Relaxed structures: I-43d Bi4Ge3O12(100) on Fm-3m MgO(100)

1 cell of Bi4Ge3O12(100) on 13 of MgO(100), with [001] along [015]; the film is strained by +1.9% and +1.9% in the plane and −0.4% along its normal. The learned potential PET-MAD placed the film on the substrate, for up to three pairs of terminations. DFT then relaxed up to 6 Å on each side of the interface, with the rest of the substrate held and the rest of the film rigid, and the same atoms of each slab alone.

The interface (28 Bi, 21 Ge, 117 Mg and 201 O atoms), relaxed in r2SCAN+rVV10:
367
Lattice="-8.8772 -5.9181 0 5.9181 -8.8772 0 0 0 51.2" pbc="T T F"
O -1.482 -13.316 6.625
Mg -2.962 -11.836 6.641
Mg -0.003 -11.837 6.641
O -4.441 -10.357 6.625
O -1.482 -10.357 6.625
O 1.477 -10.357 6.625
Mg -5.921 -8.877 6.641
Mg -2.962 -8.877 6.641
Mg -0.003 -8.877 6.641
Mg 2.956 -8.878 6.641
Mg 5.916 -8.878 6.641
O -7.4 -7.398 6.625
O -4.441 -7.398 6.625
O -1.482 -7.398 6.625
O 1.477 -7.398 6.625
O 4.436 -7.398 6.625
Mg -5.921 -5.918 6.641
Mg -2.962 -5.918 6.641
Mg -0.003 -5.918 6.641
Mg 2.956 -5.918 6.641
O -4.441 -4.439 6.625
O -1.482 -4.439 6.625
O 1.477 -4.439 6.625
Mg -2.962 -2.959 6.641
Mg -0.003 -2.959 6.641
O -1.482 -1.48 6.625
Mg -1.482 -13.316 8.729
O -2.962 -11.837 8.748
O -0.003 -11.837 8.748
Mg -4.441 -10.357 8.729
Mg -1.482 -10.357 8.729
Mg 1.477 -10.357 8.729
O -5.921 -8.878 8.748
O -2.962 -8.878 8.748
O -0.003 -8.878 8.748
O 2.956 -8.878 8.748
O 5.915 -8.878 8.748
Mg -7.4 -7.398 8.729
Mg -4.441 -7.398 8.729
Mg -1.482 -7.398 8.729
Mg 1.477 -7.398 8.729
Mg 4.436 -7.398 8.729
O -5.921 -5.919 8.748
O -2.962 -5.919 8.748
O -0.003 -5.919 8.748
O 2.956 -5.919 8.748
Mg -4.441 -4.439 8.729
Mg -1.482 -4.439 8.729
Mg 1.477 -4.439 8.729
O -2.962 -2.96 8.748
O -0.003 -2.96 8.748
Mg -1.482 -1.48 8.729
O -1.481 -13.316 10.841
Mg -2.961 -11.837 10.823
Mg -0.002 -11.837 10.823
O -4.44 -10.357 10.841
O -1.481 -10.357 10.841
O 1.478 -10.357 10.841
Mg -5.92 -8.878 10.823
Mg -2.961 -8.878 10.823
Mg -0.002 -8.878 10.823
Mg 2.957 -8.878 10.823
O -7.399 -7.398 10.841
O -4.44 -7.398 10.841
O -1.481 -7.398 10.841
O 1.478 -7.398 10.841
O 4.437 -7.398 10.841
Mg -5.92 -5.918 10.823
Mg -2.961 -5.918 10.823
Mg -0.002 -5.919 10.823
Mg 2.957 -5.918 10.823
O -4.44 -4.439 10.841
O -1.481 -4.439 10.841
O 1.478 -4.439 10.841
Mg -2.961 -2.959 10.823
Mg -0.002 -2.959 10.823
O -1.481 -1.48 10.841
Mg -0.002 0 10.823
Mg -1.48 -13.316 12.923
O -2.959 -11.836 12.923
O 0 -11.836 12.923
Mg -4.439 -10.357 12.923
Mg -1.479 -10.357 12.923
Mg 1.48 -10.357 12.923
O -5.918 -8.877 12.923
O -2.959 -8.877 12.923
O 0 -8.877 12.923
O 2.959 -8.877 12.923
Mg -7.398 -7.398 12.923
Mg -4.439 -7.398 12.923
Mg -1.479 -7.398 12.923
Mg 1.48 -7.398 12.923
Mg 4.439 -7.398 12.923
O -5.918 -5.918 12.923
O -2.959 -5.918 12.923
O 0 -5.918 12.923
O 2.959 -5.918 12.923
Mg -4.439 -4.439 12.923
Mg -1.48 -4.439 12.923
Mg 1.48 -4.439 12.923
O -2.959 -2.959 12.923
O 0 -2.959 12.923
Mg -1.48 -1.48 12.923
O 0 0 12.923
O -1.48 -13.316 15.016
Mg -2.959 -11.836 15.016
Mg 0 -11.836 15.016
O -4.439 -10.357 15.016
O -1.479 -10.357 15.016
O 1.48 -10.357 15.016
Mg -5.918 -8.877 15.016
Mg -2.959 -8.877 15.016
Mg 0 -8.877 15.016
Mg 2.959 -8.877 15.016
O -7.398 -7.398 15.016
O -4.439 -7.398 15.016
O -1.479 -7.398 15.016
O 1.48 -7.398 15.016
O 4.439 -7.398 15.016
Mg -5.918 -5.918 15.016
Mg -2.959 -5.918 15.016
Mg 0 -5.918 15.016
Mg 2.959 -5.918 15.016
O -4.439 -4.439 15.016
O -1.48 -4.439 15.016
O 1.48 -4.439 15.016
Mg -2.959 -2.959 15.016
Mg 0 -2.959 15.016
O -1.48 -1.48 15.016
Mg 0 0 15.016
Mg -1.48 -13.316 17.108
O -2.959 -11.836 17.108
O 0 -11.836 17.108
Mg -4.439 -10.357 17.108
Mg -1.479 -10.357 17.108
Mg 1.48 -10.357 17.108
O -5.918 -8.877 17.108
O -2.959 -8.877 17.108
O 0 -8.877 17.108
O 2.959 -8.877 17.108
Mg -7.398 -7.398 17.108
Mg -4.439 -7.398 17.108
Mg -1.479 -7.398 17.108
Mg 1.48 -7.398 17.108
Mg 4.439 -7.398 17.108
O -5.918 -5.918 17.108
O -2.959 -5.918 17.108
O 0 -5.918 17.108
O 2.959 -5.918 17.108
Mg -4.439 -4.439 17.108
Mg -1.48 -4.439 17.108
Mg 1.48 -4.439 17.108
O -2.959 -2.959 17.108
O 0 -2.959 17.108
Mg -1.48 -1.48 17.108
O 0 0 17.108
Mg -2.953 -14.788 19.203
O -1.489 -13.317 19.221
Mg -2.95 -11.833 19.211
Mg -0.004 -11.833 19.231
O -4.435 -10.364 19.204
O -1.479 -10.365 19.217
O 1.492 -10.357 19.226
Mg -5.914 -8.868 19.197
Mg -2.955 -8.882 19.215
Mg 0.006 -8.887 19.224
Mg 2.95 -8.885 19.203
O -7.41 -7.385 19.212
O -4.441 -7.39 19.202
O -1.482 -7.402 19.201
O 1.496 -7.411 19.212
O 4.439 -7.408 19.195
Mg -5.925 -5.91 19.22
Mg -2.962 -5.919 19.21
Mg -0.004 -5.933 19.199
Mg 2.963 -5.923 19.205
O -4.438 -4.432 19.216
O -1.488 -4.43 19.206
O 1.479 -4.44 19.192
Mg -2.967 -2.955 19.213
Mg -0.005 -2.954 19.204
O -1.487 -1.471 19.204
O -5.919 -8.872 21.243
Mg 4.434 -7.414 21.237
O -0.001 -5.931 21.241
Mg 1.482 -4.446 21.238
O -2.993 -11.863 21.338
O 0.005 -11.848 21.329
Mg -4.425 -10.36 21.313
Mg -1.45 -10.352 21.35
O -2.952 -8.877 21.31
O 0.013 -8.886 21.309
Mg -7.438 -7.367 21.328
Mg -4.436 -7.399 21.299
Mg -1.468 -7.434 21.301
Mg 1.497 -7.431 21.341
O 2.994 -5.956 21.315
O -5.926 -5.9 21.331
O -2.984 -5.912 21.313
Mg -4.465 -4.418 21.307
Mg -1.486 -4.43 21.302
O -0.031 -2.922 21.305
Mg -1.469 -1.458 21.266
Mg -1.493 -13.306 21.37
Mg 1.471 -10.364 21.386
O 3.019 -8.883 21.414
O 5.864 -8.862 21.368
O -2.944 -2.939 21.368
Mg -5.949 -8.911 23.241
O 1.486 -4.436 23.23
Mg 0.038 -5.892 23.253
O -1.471 -4.478 23.327
O -1.535 -13.283 23.423
Mg -2.938 -11.776 23.399
O 1.511 -10.378 23.422
O -4.441 -10.347 23.399
O -1.485 -10.349 23.415
O -7.394 -7.413 23.386
O -4.477 -7.403 23.381
O -1.446 -7.392 23.408
O 1.456 -7.391 23.386
Mg -2.926 -5.956 23.38
Mg -6.045 -5.938 23.435
Mg -2.919 -8.93 23.538
Mg 2.871 -5.842 23.497
O -4.461 -4.48 23.525
Mg 0.085 -3.036 23.456
Mg -2.893 -2.935 23.491
Mg 0.045 -8.917 23.567
Mg -0.084 -11.743 23.686
Mg 2.836 -8.883 23.658
Mg -8.776 -5.897 23.82
O -1.413 -1.487 23.948
O 4.358 -7.329 24.03
Ge -4.388 -4.405 25.359
O 0.343 -3.326 25.442
O 2.524 -5.625 25.495
O -3.487 -5.929 25.582
O -2.92 -3.308 25.588
O 0.332 -12.096 25.705
O -2.78 -8.592 25.653
O 0.12 -8.756 25.834
Bi -4.785 -7.809 25.829
O -6.052 -5.833 25.785
Bi -1.287 -7.074 25.874
O -2.905 -14.441 25.995
O 2.87 -8.946 26.077
Bi 4.05 -7.11 26.2
Bi -1.292 -2.06 26.162
Ge 1.446 -4.451 26.258
Ge -7.339 -5.531 26.98
O -6.334 -9.33 27.129
Ge 1.338 -8.988 27.062
O 0.301 -5.42 27.134
O -4.533 -7.302 27.907
O -1.121 -12.984 28.015
O -1.454 -7.388 28.009
O 0.971 -10.389 28.094
Bi -1.814 -10.932 28.178
O -7.56 -6.771 28.23
Bi -4.268 -3.545 28.215
O 1.648 -7.763 28.301
O -3.732 -11.806 28.587
O -2.309 -2.723 28.583
Ge -3.021 -7.318 28.782
Bi -6.498 -8.495 29.08
Bi 0.449 -6.054 29.137
O 0.357 -3.415 29.28
O 2.449 -5.203 29.356
O -3.023 -8.894 29.556
O -3.071 -5.748 29.556
Ge -4.89 -11.716 29.911
Ge -1.157 -2.833 29.911
O -1.355 -11.029 30.251
O -4.655 -3.523 30.31
O 3.932 -7.39 30.676
O -1.109 -1.243 30.668
Bi -2.546 -14.486 30.817
Bi 2.415 -8.947 30.819
Ge -0.066 -11.722 31.223
O -4.456 -10.634 31.228
O 1.02 -7.32 31.216
O -7.065 -7.232 31.215
O -1.593 -3.918 31.229
Bi -2.832 -9.238 31.634
Bi -3.211 -5.322 31.625
O -4.392 -7.721 31.772
O -1.651 -6.837 31.773
O -0.814 -13.022 32.135
O 0.69 -10.423 32.13
Ge -5.973 -7.642 32.527
Ge -0.071 -6.912 32.529
O -2.989 -14.618 32.941
O 2.861 -8.826 32.94
O -6.583 -9.129 33.246
O 0.545 -5.429 33.251
Bi 3.15 -5.236 33.407
Bi -0.32 -3.406 33.411
O -3.847 -10.09 33.838
Ge 4.374 -8.763 33.832
O -0.21 -8.099 33.816
O -5.834 -6.459 33.817
O -2.201 -4.468 33.842
Bi 0.845 -9.984 34.248
Bi -0.978 -13.455 34.251
O -1.181 -10.841 34.411
O -4.87 -3.717 34.412
O 4.308 -7.245 34.716
O -1.477 -1.401 34.721
Ge -2.664 -10.224 35.13
Ge -3.385 -4.331 35.131
O 2.708 -5.079 35.523
O 0.115 -3.569 35.526
O -2.588 -8.64 35.88
O -3.466 -5.911 35.889
Bi -4.983 -7.468 36.032
Bi -1.066 -7.089 36.03
O -3.072 -11.315 36.442
O 0.333 -8.712 36.428
O -6.378 -5.841 36.429
Ge 1.414 -4.324 36.436
O -2.977 -3.236 36.441
Bi 4.186 -6.802 36.838
Bi -1.353 -1.84 36.847
O -3.13 -14.235 36.986
O 3.005 -9.2 36.985
O -6.707 -8.943 37.343
O 0.665 -5.624 37.348
Ge 1.415 -9.079 37.735
Ge -7.462 -5.409 37.739
O -4.478 -7.594 38.116
O -1.508 -7.132 38.184
O -0.956 -12.818 38.489
O 0.858 -10.523 38.529
Bi -4.277 -3.759 38.467
Bi -1.914 -10.809 38.639
O -2.304 -2.738 38.923
O 1.527 -7.906 39.046
O -7.466 -6.501 39.148
O -3.674 -12.091 39.164
Ge -2.978 -7.351 39.169
Bi -6.356 -8.624 39.434
Bi 0.459 -5.972 39.431
O 0.398 -3.406 39.469
O -3.637 -5.686 39.588
O 2.561 -5.166 39.627
O -3.218 -9.118 39.699
Ge -1.113 -2.925 40.235
Ge 3.953 -5.949 40.442
O -4.376 -3.388 40.591
O -1.305 -10.889 40.725
Bi 2.549 -9.443 40.792
O -2.12 -7.172 40.874
O -1.237 -1.341 40.996
O 3.571 -7.524 41.122
Bi -8.104 -5.471 41.065
O -1.406 -4.325 41.227
Ge 0.122 -11.654 41.49
Bi -3.179 -5.402 41.612
O -4.37 -10.791 41.68
Bi -2.862 -9.274 41.795
O -7.249 -7.236 41.826
O -4.577 -7.736 41.9
O -6.459 -4.35 42.002
O 0.947 -10.314 42.259
Ge -5.911 -7.39 42.95
O -5.937 -7.205 44.567

The strained slab of I-43d Bi4Ge3O12(100) alone (28 Bi, 21 Ge and 84 O atoms), relaxed in r2SCAN+rVV10:
133
Lattice="-8.8772 -5.9181 0 5.9181 -8.8772 0 0 0 34.56" pbc="T T F"
O -3.021 -4.451 6.578
Ge -3.166 -4.412 8.2
O 2.784 -5.328 8.866
O -0.165 -3.882 9.122
Bi -5.054 -7.436 9.32
O -3.549 -5.718 9.28
O -3.02 -3.048 9.291
O -6.582 -5.94 9.427
Bi -1.187 -7.156 9.502
Ge 1.426 -4.525 9.63
O -0.103 -8.918 9.877
O -3.311 -13.874 9.995
O 2.88 -9.097 10.138
Bi -1.26 -2.219 10.066
O -2.965 -8.219 10.234
Bi 3.645 -6.953 10.33
O -6.711 -8.99 10.377
O 0.814 -5.959 10.513
Ge -7.658 -5.397 10.672
Ge 1.288 -9.21 10.884
O -4.911 -7.108 11.415
O -0.963 -12.89 11.509
O -1.464 -6.724 11.528
Bi -1.768 -10.8 11.68
O 0.797 -10.716 11.66
Bi -4.413 -3.962 11.688
Ge -3.142 -7.351 11.942
O -7.885 -6.654 11.937
O -2.302 -2.859 11.965
O -3.699 -11.861 12.062
O 1.466 -8.004 12.182
Bi -6.607 -8.401 12.465
O 2.567 -5.278 12.544
Bi 0.45 -6.049 12.639
O 0.26 -3.434 12.602
O -2.939 -8.824 12.928
O -3.371 -5.84 12.983
Ge -4.878 -11.739 13.37
Ge -1.203 -2.854 13.368
O -1.432 -11.003 13.76
O -4.723 -3.62 13.779
O 3.88 -7.41 14.12
O -1.16 -1.263 14.112
Bi -2.597 -14.506 14.261
Bi 2.364 -8.967 14.263
Ge -0.117 -11.741 14.668
O -4.507 -10.653 14.673
O -7.116 -7.252 14.66
O 0.969 -7.34 14.66
O -1.644 -3.937 14.674
Bi -2.884 -9.258 15.078
Bi -3.262 -5.342 15.069
O -4.444 -7.741 15.216
O -1.702 -6.857 15.217
O -0.866 -13.041 15.579
O 0.639 -10.443 15.575
Ge -6.024 -7.662 15.972
Ge -0.123 -6.932 15.974
O -3.04 -14.638 16.385
O 2.809 -8.846 16.384
O -6.635 -9.149 16.69
O 0.494 -5.449 16.695
Bi 3.098 -5.256 16.851
Bi -0.372 -3.426 16.855
O -3.898 -10.11 17.283
Ge 4.323 -8.783 17.276
O -0.261 -8.119 17.26
O -5.885 -6.478 17.261
O -2.252 -4.488 17.287
Bi -1.029 -13.475 17.696
Bi 0.794 -10.004 17.692
O -1.232 -10.861 17.855
O -4.921 -3.736 17.857
O 4.257 -7.265 18.161
O -1.529 -1.421 18.166
Ge -2.715 -10.243 18.575
Ge -3.437 -4.35 18.576
O 2.657 -5.099 18.967
O 0.064 -3.589 18.971
O -2.639 -8.66 19.325
O -3.517 -5.93 19.333
Bi -5.034 -7.487 19.476
Bi -1.117 -7.108 19.474
O -3.124 -11.335 19.886
O 0.281 -8.732 19.873
O -6.429 -5.861 19.873
Ge 1.363 -4.344 19.88
O -3.028 -3.256 19.886
Bi 4.135 -6.822 20.282
Bi -1.404 -1.86 20.291
O -3.181 -14.255 20.43
O 2.954 -9.22 20.429
O -6.758 -8.963 20.787
O 0.614 -5.644 20.792
Ge 1.364 -9.099 21.179
Ge -7.513 -5.429 21.184
O -4.529 -7.614 21.56
O -1.56 -7.152 21.628
O -1.007 -12.838 21.933
Bi -4.329 -3.779 21.912
O 0.807 -10.543 21.974
Bi -1.965 -10.829 22.083
O -2.356 -2.757 22.367
O 1.476 -7.926 22.49
O -3.725 -12.111 22.608
Ge -3.029 -7.371 22.614
O -7.517 -6.521 22.592
Bi -6.407 -8.643 22.878
Bi 0.408 -5.992 22.876
O 0.347 -3.426 22.914
O -3.688 -5.706 23.032
O -3.269 -9.138 23.143
O 2.509 -5.186 23.071
Ge -1.164 -2.945 23.679
Ge 3.902 -5.969 23.886
O -4.427 -3.408 24.035
O -1.356 -10.908 24.169
Bi 2.498 -9.463 24.236
O -2.171 -7.191 24.318
O -1.288 -1.361 24.44
Bi -8.155 -5.491 24.509
O 3.52 -7.544 24.566
O -1.457 -4.345 24.671
Ge 0.071 -11.674 24.935
O -4.421 -10.811 25.125
Bi -3.231 -5.422 25.056
Bi -2.914 -9.294 25.239
O -4.628 -7.756 25.344
O -7.301 -7.256 25.27
O -6.51 -4.37 25.447
O 0.896 -10.333 25.704
Ge -5.962 -7.41 26.394
O -5.988 -7.224 28.012
